Relaxed structures: Fm-3m Au(111) on P4/nmm HfSiS(001)

5 cells of Au(111) on 3 of HfSiS(001), with [1-21] along [110]; the film is strained by +2.6% and −1.3% in the plane and −0.9% along its normal. The learned potential PET-MAD placed the film on the substrate, for up to three pairs of terminations. DFT then relaxed up to 6 Å on each side of the interface, with the rest of the substrate held and the rest of the film rigid, and the same atoms of each slab alone.

The interface (Au25Hf12S12Si12), relaxed in r2SCAN+rVV10:
61
Lattice="3.5148 3.5148 0 -7.0297 3.5148 0 0 0 40.32" pbc="T T F"
S -5.273 3.517 7.123
S -1.758 3.517 7.123
S 1.757 3.517 7.123
Hf -3.515 1.759 8.099
Hf 0 1.759 8.099
Hf -3.515 5.274 8.099
Si -1.759 1.758 10.211
Si 1.756 1.759 10.211
Si -3.518 3.516 10.211
Si -0.003 3.516 10.211
Si 3.511 3.516 10.211
Si -1.759 5.273 10.211
Hf -5.272 3.515 12.335
Hf -1.757 3.515 12.335
Hf 1.757 3.515 12.335
S -3.515 1.757 13.224
S 0 1.757 13.224
S -3.515 5.272 13.224
S -5.272 3.515 15.157
S -1.757 3.515 15.157
S 1.757 3.515 15.157
Hf -3.515 1.757 16.046
Hf 0 1.757 16.046
Hf -3.515 5.272 16.046
Si -1.757 1.758 18.194
Si 1.758 1.757 18.201
Si -3.516 3.516 18.207
Si 0 3.515 18.2
Si -1.758 5.272 18.2
Si -3.514 7.028 18.208
Hf -5.273 3.515 20.335
Hf -1.761 3.518 20.318
Hf 1.76 3.511 20.318
S -0.014 1.772 21.259
S -3.515 5.271 21.279
S 0.013 5.26 21.258
Au -0.338 2.116 23.767
Au 2.448 2.852 23.778
Au -5.268 3.537 23.777
Au -2.44 4.227 23.783
Au 0.341 4.954 23.77
Au 0.172 0.531 26.129
Au -1.936 2.625 26.102
Au 0.858 3.346 26.101
Au -4.046 4.757 26.129
Au -1.239 5.455 26.133
Au -1.451 1.031 28.437
Au 1.361 1.734 28.437
Au -3.56 3.14 28.437
Au -0.748 3.843 28.437
Au -2.857 5.952 28.437
Au -0.27 2.209 30.785
Au 2.542 2.913 30.785
Au -5.191 3.615 30.785
Au -2.379 4.318 30.785
Au 0.433 5.021 30.785
Au 0.207 0.58 33.186
Au -1.902 2.689 33.186
Au 0.91 3.392 33.186
Au -4.011 4.798 33.186
Au -1.199 5.501 33.186

The strained slab of Fm-3m Au(111) alone (Au25), relaxed in r2SCAN+rVV10:
25
Lattice="3.5148 3.5148 0 -7.0297 3.5148 0 0 0 23.04" pbc="T T F"
Au -0.332 2.127 6.83
Au 2.48 2.83 6.83
Au -5.251 3.533 6.83
Au -2.44 4.237 6.83
Au 0.372 4.939 6.83
Au 0.165 0.523 9.2
Au -1.944 2.632 9.2
Au 0.867 3.335 9.2
Au -4.052 4.742 9.2
Au -1.24 5.445 9.2
Au -1.451 1.026 11.523
Au 1.361 1.729 11.523
Au -3.559 3.135 11.523
Au -0.748 3.838 11.523
Au -2.856 5.947 11.523
Au -0.27 2.204 13.871
Au 2.542 2.907 13.871
Au -5.19 3.61 13.871
Au -2.378 4.313 13.871
Au 0.433 5.016 13.871
Au 0.208 0.575 16.272
Au -1.901 2.684 16.272
Au 0.91 3.387 16.272
Au -4.01 4.793 16.272
Au -1.198 5.496 16.272
